Relaxed structures from a DFT study of HN(CH3)2 adsorbed on Ni-terminated δ-Ni2Si(100) (axes b < a < c)

They can include metastable forms and reference structures, such as a clean host or a free molecule. Learned potentials proposed many of the starting structures, and made any amorphous part.

A slab (C2H7NNi48Si24), relaxed in rev-vdW-DF2 with the first 32 atoms held:
82
Lattice="10.2355 0 0 -0.551 10.2207 0 0 0 25" pbc="T T F"
Ni 0.311 1.679 6
Ni 7.85 4.234 6
Ni 5.154 6.789 6
Ni 2.457 9.344 6
Ni 4.737 0.949 6.646
Ni 2.041 3.504 6.646
Ni 9.58 6.059 6.646
Ni 6.883 8.614 6.646
Si 9.008 0.055 6.872
Si 6.311 2.61 6.872
Si 3.615 5.165 6.872
Si 0.918 7.72 6.872
Si 2.542 1.332 7.232
Si -0.155 3.887 7.232
Si 7.384 6.443 7.232
Si 4.687 8.998 7.232
Ni 8.507 2.226 7.459
Ni 5.81 4.782 7.459
Ni 3.114 7.337 7.459
Ni 0.417 9.892 7.459
Ni 6.777 0.401 8.104
Ni 4.081 2.956 8.104
Ni 1.384 5.511 8.104
Ni 8.923 8.067 8.104
Ni 0.762 2.154 8.508
Ni 8.3 4.709 8.508
Ni 5.604 7.264 8.508
Ni 2.907 9.819 8.508
Ni 9.268 0.329 9.154
Ni 6.571 2.884 9.154
Ni 3.874 5.439 9.154
Ni 1.178 7.994 9.154
Si 4.999 1.22 9.348
Si 2.304 3.774 9.326
Si 9.835 6.336 9.325
Si 7.14 8.89 9.348
Si 8.731 2.463 9.793
Si 6.037 5.02 9.788
Si 3.333 7.568 9.792
Si 0.643 10.131 9.788
Ni 2.778 1.576 9.924
Ni 0.079 4.134 9.906
Ni 7.615 6.691 9.924
Ni 4.918 9.241 9.931
Ni 7.196 0.843 10.539
Ni 4.505 3.392 10.53
Ni 9.335 8.514 10.53
Ni 1.786 5.935 10.59
Ni 0.349 1.713 11.049
Ni 7.882 4.273 11.049
Ni 5.193 6.828 11.04
Ni 2.493 9.386 11.04
Ni 2.015 3.481 11.548
Ni 9.558 6.032 11.547
Ni 4.717 0.924 11.579
Ni 6.859 8.592 11.579
Ni 8.481 2.198 12.223
Si -0.167 3.874 12.219
Ni 5.774 4.751 12.223
Si 3.534 5.095 12.234
Ni 3.094 7.316 12.213
Si 0.853 7.637 12.232
Ni 0.388 9.854 12.223
Si 2.519 1.314 12.252
Si 6.244 2.536 12.297
Si 7.367 6.419 12.252
Si 4.672 8.982 12.266
Si 8.387 10.203 12.298
Ni 6.739 0.361 12.907
Ni 4.036 2.919 12.88
Ni 8.889 8.02 12.88
Ni 1.344 5.471 12.993
N 1.287 5.42 15.001
H 1.081 3.335 15.247
H 2.764 3.916 15.195
H 9.457 5.066 15.241
H -0.319 6.786 15.183
H 1.964 6.148 15.257
C 1.756 4.138 15.574
C -0.027 5.798 15.567
H 1.771 4.179 16.677
H 0.009 5.821 16.67

A slab (C2H7NNi48Si24), relaxed in rev-vdW-DF2 with the first 32 atoms held:
82
Lattice="10.2355 0 0 -0.551 10.2207 0 0 0 25" pbc="T T F"
Ni 0.311 1.679 6
Ni 7.85 4.234 6
Ni 5.154 6.789 6
Ni 2.457 9.344 6
Ni 4.737 0.949 6.646
Ni 2.041 3.504 6.646
Ni 9.58 6.059 6.646
Ni 6.883 8.614 6.646
Si 9.008 0.055 6.872
Si 6.311 2.61 6.872
Si 3.615 5.165 6.872
Si 0.918 7.72 6.872
Si 2.542 1.332 7.232
Si -0.155 3.887 7.232
Si 7.384 6.443 7.232
Si 4.687 8.998 7.232
Ni 8.507 2.226 7.459
Ni 5.81 4.782 7.459
Ni 3.114 7.337 7.459
Ni 0.417 9.892 7.459
Ni 6.777 0.401 8.104
Ni 4.081 2.956 8.104
Ni 1.384 5.511 8.104
Ni 8.923 8.067 8.104
Ni 0.762 2.154 8.508
Ni 8.3 4.709 8.508
Ni 5.604 7.264 8.508
Ni 2.907 9.819 8.508
Ni 9.268 0.329 9.154
Ni 6.571 2.884 9.154
Ni 3.874 5.439 9.154
Ni 1.178 7.994 9.154
Si 4.993 1.227 9.327
Si 2.298 3.78 9.349
Si 9.841 6.331 9.35
Si 7.147 8.884 9.328
Si 8.726 2.459 9.79
Si 6.036 5.02 9.788
Si 3.338 7.574 9.793
Si 0.644 10.13 9.787
Ni 2.772 1.581 9.925
Ni 0.077 4.132 9.931
Ni 7.62 6.686 9.927
Ni 4.922 9.245 9.904
Ni 4.493 3.403 10.532
Ni 1.803 5.954 10.539
Ni 9.348 8.502 10.531
Ni 7.177 0.822 10.59
Ni 0.355 1.718 11.039
Ni 7.888 4.28 11.038
Ni 5.19 6.822 11.048
Ni 2.489 9.385 11.048
Ni 4.716 0.924 11.55
Ni 2.019 3.483 11.579
Ni 9.559 6.036 11.581
Ni 6.856 8.59 11.553
Ni 8.488 2.208 12.196
Si 6.244 2.525 12.246
Ni 5.782 4.743 12.222
Ni 3.086 7.31 12.224
Si 4.674 8.984 12.211
Ni 0.383 9.862 12.223
Si 8.379 10.205 12.227
Si 2.525 1.311 12.254
Si -0.168 3.873 12.265
Si 3.546 5.094 12.296
Si 7.362 6.423 12.258
Si 0.848 7.647 12.299
Ni 4.046 2.91 12.886
Ni 1.347 5.472 12.908
Ni 8.875 8.032 12.884
Ni 6.741 0.364 12.992
N 6.686 0.232 14.998
H 4.092 9.909 15.126
H 6.414 9.477 15.151
H 8.677 0.882 15.302
H 4.976 1.426 15.315
H 7.436 2.15 15.453
C 5.333 0.417 15.569
C 7.672 1.102 15.681
H 5.348 0.3 16.667
H 7.641 0.95 16.774

A slab (C2H7NNi48Si24), relaxed in rev-vdW-DF2 with the first 32 atoms held:
82
Lattice="10.2355 0 0 -0.551 10.2207 0 0 0 25" pbc="T T F"
Ni 0.311 1.679 6
Ni 7.85 4.234 6
Ni 5.154 6.789 6
Ni 2.457 9.344 6
Ni 4.737 0.949 6.646
Ni 2.041 3.504 6.646
Ni 9.58 6.059 6.646
Ni 6.883 8.614 6.646
Si 9.008 0.055 6.872
Si 6.311 2.61 6.872
Si 3.615 5.165 6.872
Si 0.918 7.72 6.872
Si 2.542 1.332 7.232
Si -0.155 3.887 7.232
Si 7.384 6.443 7.232
Si 4.687 8.998 7.232
Ni 8.507 2.226 7.459
Ni 5.81 4.782 7.459
Ni 3.114 7.337 7.459
Ni 0.417 9.892 7.459
Ni 6.777 0.401 8.104
Ni 4.081 2.956 8.104
Ni 1.384 5.511 8.104
Ni 8.923 8.067 8.104
Ni 0.762 2.154 8.508
Ni 8.3 4.709 8.508
Ni 5.604 7.264 8.508
Ni 2.907 9.819 8.508
Ni 9.268 0.329 9.154
Ni 6.571 2.884 9.154
Ni 3.874 5.439 9.154
Ni 1.178 7.994 9.154
Si 4.993 1.226 9.326
Si 2.298 3.78 9.348
Si 9.842 6.331 9.348
Si 7.146 8.884 9.326
Si 8.726 2.458 9.792
Si 6.036 5.021 9.788
Si 3.338 7.574 9.793
Si 0.644 10.131 9.788
Ni 2.772 1.581 9.924
Ni 0.076 4.131 9.931
Ni 7.62 6.686 9.924
Ni 4.922 9.245 9.906
Ni 4.493 3.404 10.53
Ni 1.803 5.953 10.539
Ni 9.348 8.502 10.53
Ni 7.179 0.825 10.59
Ni 0.351 1.718 11.04
Ni 7.887 4.276 11.04
Ni 5.191 6.824 11.049
Ni 2.49 9.384 11.049
Ni 4.716 0.922 11.548
Ni 6.858 8.592 11.548
Ni 2.017 3.483 11.579
Ni 9.559 6.034 11.579
Ni 8.488 2.207 12.213
Si 6.246 2.526 12.233
Ni 5.782 4.744 12.223
Ni 3.087 7.309 12.223
Si 4.676 8.985 12.22
Ni 0.382 9.861 12.222
Si 8.377 10.207 12.231
Si 2.525 1.309 12.252
Si -0.169 3.872 12.266
Si 3.545 5.094 12.297
Si 7.362 6.425 12.252
Si 0.85 7.647 12.297
Ni 4.046 2.91 12.88
Ni 1.347 5.472 12.907
Ni 8.879 8.03 12.88
Ni 6.739 0.361 12.994
N 6.685 0.318 15.002
H 5.033 1.63 15.175
H 7.66 9.087 15.206
H 4.082 10.118 15.247
H 7.338 1.069 15.254
H 5.998 8.449 15.256
C 5.359 0.656 15.567
C 6.645 9.276 15.581
H 5.395 0.689 16.67
H 6.656 9.321 16.684

A slab (C2H7NNi48Si24), relaxed in rev-vdW-DF2 with the first 32 atoms held:
82
Lattice="10.2355 0 0 -0.551 10.2207 0 0 0 25" pbc="T T F"
Ni 0.311 1.679 6
Ni 7.85 4.234 6
Ni 5.154 6.789 6
Ni 2.457 9.344 6
Ni 4.737 0.949 6.646
Ni 2.041 3.504 6.646
Ni 9.58 6.059 6.646
Ni 6.883 8.614 6.646
Si 9.008 0.055 6.872
Si 6.311 2.61 6.872
Si 3.615 5.165 6.872
Si 0.918 7.72 6.872
Si 2.542 1.332 7.232
Si -0.155 3.887 7.232
Si 7.384 6.443 7.232
Si 4.687 8.998 7.232
Ni 8.507 2.226 7.459
Ni 5.81 4.782 7.459
Ni 3.114 7.337 7.459
Ni 0.417 9.892 7.459
Ni 6.777 0.401 8.104
Ni 4.081 2.956 8.104
Ni 1.384 5.511 8.104
Ni 8.923 8.067 8.104
Ni 0.762 2.154 8.508
Ni 8.3 4.709 8.508
Ni 5.604 7.264 8.508
Ni 2.907 9.819 8.508
Ni 9.268 0.329 9.154
Ni 6.571 2.884 9.154
Ni 3.874 5.439 9.154
Ni 1.178 7.994 9.154
Si 4.993 1.226 9.325
Si 2.298 3.78 9.348
Si 9.842 6.331 9.348
Si 7.146 8.884 9.325
Si 8.726 2.458 9.792
Si 6.036 5.021 9.788
Si 3.338 7.574 9.793
Si 0.643 10.131 9.788
Ni 2.772 1.581 9.924
Ni 0.076 4.131 9.931
Ni 7.62 6.686 9.924
Ni 4.921 9.245 9.906
Ni 4.493 3.404 10.53
Ni 1.803 5.953 10.539
Ni 9.347 8.502 10.53
Ni 7.179 0.825 10.591
Ni 0.351 1.718 11.04
Ni 7.887 4.275 11.04
Ni 5.191 6.823 11.049
Ni 2.489 9.384 11.049
Ni 4.716 0.922 11.548
Ni 6.857 8.591 11.547
Ni 2.017 3.482 11.579
Ni 9.559 6.034 11.579
Ni 8.488 2.206 12.214
Si 6.246 2.526 12.233
Ni 5.781 4.744 12.223
Ni 3.087 7.309 12.223
Si 4.675 8.985 12.218
Ni 0.381 9.861 12.223
Si 8.377 10.205 12.234
Si 2.525 1.309 12.252
Si -0.17 3.871 12.266
Si 3.545 5.093 12.297
Si 7.362 6.424 12.252
Si 0.85 7.646 12.297
Ni 4.046 2.91 12.88
Ni 1.346 5.472 12.907
Ni 8.878 8.03 12.88
Ni 6.738 0.359 12.993
N 6.689 0.295 15.002
H 4.612 0.026 15.245
H 5.142 1.725 15.203
H 5.845 8.44 15.235
H 7.55 8.947 15.174
H 7.397 0.992 15.26
C 5.394 0.722 15.576
C 6.556 9.211 15.562
H 5.434 0.732 16.679
H 6.58 9.243 16.666

A slab (C2H7NNi48Si24), relaxed in rev-vdW-DF2 with the first 32 atoms held:
82
Lattice="10.2355 0 0 -0.551 10.2207 0 0 0 25" pbc="T T F"
Ni 0.311 1.679 6
Ni 7.85 4.234 6
Ni 5.154 6.789 6
Ni 2.457 9.344 6
Ni 4.737 0.949 6.646
Ni 2.041 3.504 6.646
Ni 9.58 6.059 6.646
Ni 6.883 8.614 6.646
Si 9.008 0.055 6.872
Si 6.311 2.61 6.872
Si 3.615 5.165 6.872
Si 0.918 7.72 6.872
Si 2.542 1.332 7.232
Si -0.155 3.887 7.232
Si 7.384 6.443 7.232
Si 4.687 8.998 7.232
Ni 8.507 2.226 7.459
Ni 5.81 4.782 7.459
Ni 3.114 7.337 7.459
Ni 0.417 9.892 7.459
Ni 6.777 0.401 8.104
Ni 4.081 2.956 8.104
Ni 1.384 5.511 8.104
Ni 8.923 8.067 8.104
Ni 0.762 2.154 8.508
Ni 8.3 4.709 8.508
Ni 5.604 7.264 8.508
Ni 2.907 9.819 8.508
Ni 9.268 0.329 9.154
Ni 6.571 2.884 9.154
Ni 3.874 5.439 9.154
Ni 1.178 7.994 9.154
Si 4.999 1.22 9.348
Si 2.304 3.774 9.326
Si 9.835 6.336 9.326
Si 7.14 8.89 9.348
Si 8.731 2.463 9.793
Si 6.037 5.02 9.788
Si 3.333 7.569 9.792
Si 0.643 10.131 9.788
Ni 2.778 1.576 9.924
Ni 0.079 4.135 9.907
Ni 7.615 6.692 9.924
Ni 4.918 9.242 9.931
Ni 7.196 0.843 10.539
Ni 4.505 3.392 10.53
Ni 9.335 8.514 10.53
Ni 1.786 5.935 10.59
Ni 0.349 1.714 11.049
Ni 7.883 4.274 11.049
Ni 5.194 6.828 11.04
Ni 2.494 9.387 11.04
Ni 2.015 3.482 11.548
Ni 9.559 6.033 11.548
Ni 4.717 0.924 11.579
Ni 6.86 8.593 11.579
Ni 8.481 2.199 12.223
Si -0.166 3.876 12.22
Ni 5.775 4.751 12.222
Si 3.536 5.096 12.231
Ni 3.095 7.317 12.213
Si 0.853 7.637 12.231
Ni 0.388 9.855 12.222
Si 2.52 1.315 12.252
Si 6.244 2.537 12.297
Si 7.368 6.42 12.252
Si 4.673 8.983 12.266
Si 8.387 10.204 12.297
Ni 6.74 0.362 12.908
Ni 4.037 2.92 12.88
Ni 8.889 8.021 12.88
Ni 1.347 5.472 12.993
N 1.302 5.427 15.002
H 2.774 3.918 15.192
H -0.297 6.801 15.188
H 1.09 3.344 15.256
H 9.472 5.084 15.255
H 1.984 6.153 15.251
C 1.77 4.145 15.576
C -0.007 5.813 15.574
H 1.791 4.19 16.679
H 0.036 5.84 16.677
